Relaxed structures: InP0.4375Sb0.5625/In0.375Ga0.625Sb on In0.375Ga0.625Sb(001)

Each layer is strained to the substrate's lattice, and an alloy is one quasirandom cell.

Bulk InP0.4375Sb0.5625, strained in its (001) plane (16 In, 7 P and 9 Sb atoms), relaxed in r2SCAN+rVV10:
32
Lattice="8.8615 0 0 0 8.8615 0 0 0 12.4032" pbc="T T T"
In 0.041 4.43 0.506
In 0.128 0.018 0.619
In 4.414 4.256 0.652
In 4.277 0.156 0.763
P 2.156 0.075 2.221
Sb 6.679 0.052 2.251
Sb 2.175 4.398 2.264
Sb 6.705 4.37 2.254
In 2.202 6.816 3.665
In 2.08 2.087 3.836
In 6.637 6.645 3.878
In 6.83 2.204 4.043
P 0.104 2.185 5.475
Sb 4.38 2.193 5.459
Sb 0.073 6.661 5.462
Sb 4.337 6.671 5.465
In 0.147 0.14 7.021
In 0.163 4.276 6.986
In 4.246 4.425 7.139
In 4.263 0.007 7.179
P 2.152 0.04 8.63
Sb 6.685 0.042 8.58
P 2.151 4.385 8.623
Sb 6.682 4.384 8.583
In 2.086 6.643 9.955
In 2.189 2.212 10.085
In 6.825 6.663 10.191
In 6.641 2.191 10.323
P 0.054 2.197 11.583
P 4.354 2.178 11.57
P 0.095 6.675 11.594
Sb 4.389 6.662 11.596

A superlattice of the two layers (15 Ga, 33 In, 9 P and 39 Sb atoms), relaxed in r2SCAN:
96
Lattice="8.8615 0 0 0 8.8615 0 0 0 37.421" pbc="T T T"
In 8.839 4.495 0.558
In 4.46 4.453 0.689
In 0.114 8.805 0.721
In 4.299 8.846 0.767
P 2.184 0.012 2.248
Sb 2.173 4.436 2.247
Sb 6.698 4.425 2.344
Sb 6.662 8.854 2.32
In 2.193 6.794 3.734
In 2.114 2.09 3.802
In 6.812 2.196 4.047
In 6.647 6.649 4.008
P 0.118 2.185 5.442
Sb 4.376 2.194 5.474
Sb 0.089 6.659 5.541
Sb 4.324 6.663 5.527
In 0.153 0.168 7.028
In 0.165 4.249 7
In 4.258 0.016 7.2
In 4.243 4.41 7.17
P 2.148 0.049 8.635
Sb 6.689 0.053 8.583
P 2.147 4.379 8.635
Sb 6.686 4.382 8.597
In 2.086 6.649 9.946
In 2.185 2.21 10.078
In 6.832 6.671 10.192
In 6.648 2.192 10.33
P 4.345 2.168 11.542
P 0.066 2.2 11.574
P 0.106 6.681 11.591
Sb 4.382 6.676 11.585
In 0.064 4.43 12.893
In 0.147 0.029 13.01
In 4.381 4.247 13.001
In 4.255 0.172 13.156
P 2.15 0.102 14.647
Sb 6.681 0.084 14.593
Sb 6.683 4.352 14.555
Sb 2.189 4.392 14.669
In 2.219 6.821 16.05
In 6.619 6.635 16.122
In 2.068 2.111 16.292
In 6.816 2.233 16.377
Sb 0.013 6.59 17.734
Sb 4.401 6.678 17.795
Sb 4.421 2.183 17.879
P 0.031 2.277 17.885
Ga 0.035 4.332 19.168
In 8.853 0.089 19.289
Ga 4.397 4.459 19.27
Ga 4.442 8.826 19.342
Sb 2.194 4.48 20.744
Sb 6.667 4.489 20.68
Sb 2.306 8.779 20.873
Sb 6.558 8.783 20.889
Ga 6.644 6.574 22.339
In 2.262 2.242 22.414
In 6.601 2.271 22.39
Ga 2.224 6.59 22.354
Sb 0 6.625 23.823
Sb 4.437 6.526 23.883
Sb 8.855 2.208 24.001
Sb 4.438 2.316 24.125
In 0.002 4.467 25.6
Ga 4.434 4.485 25.59
In 4.435 8.793 25.577
In 8.858 8.801 25.594
Sb 2.321 4.451 27.173
Sb 6.544 4.452 27.175
Sb 2.221 8.847 27.285
Sb 6.641 8.846 27.288
Ga 2.252 2.258 28.707
Ga 6.611 2.255 28.705
Ga 2.252 6.608 28.707
Ga 6.611 6.612 28.706
Sb 8.859 6.534 30.108
Sb 8.86 2.336 30.157
Sb 4.433 6.636 30.222
Sb 4.434 2.228 30.264
Ga 4.446 4.462 31.749
Ga 8.847 4.472 31.743
In 0.008 8.835 31.68
Ga 4.424 8.834 31.71
Sb 2.218 4.52 33.209
Sb 6.643 4.517 33.267
Sb 2.305 8.775 33.272
Sb 6.558 8.773 33.251
In 2.231 2.237 34.819
In 6.629 2.191 34.847
Ga 2.253 6.629 34.816
Ga 6.61 6.672 34.844
Sb 0.014 6.697 36.272
Sb 4.417 6.659 36.386
Sb 0.012 2.175 36.474
Sb 4.418 2.204 36.516
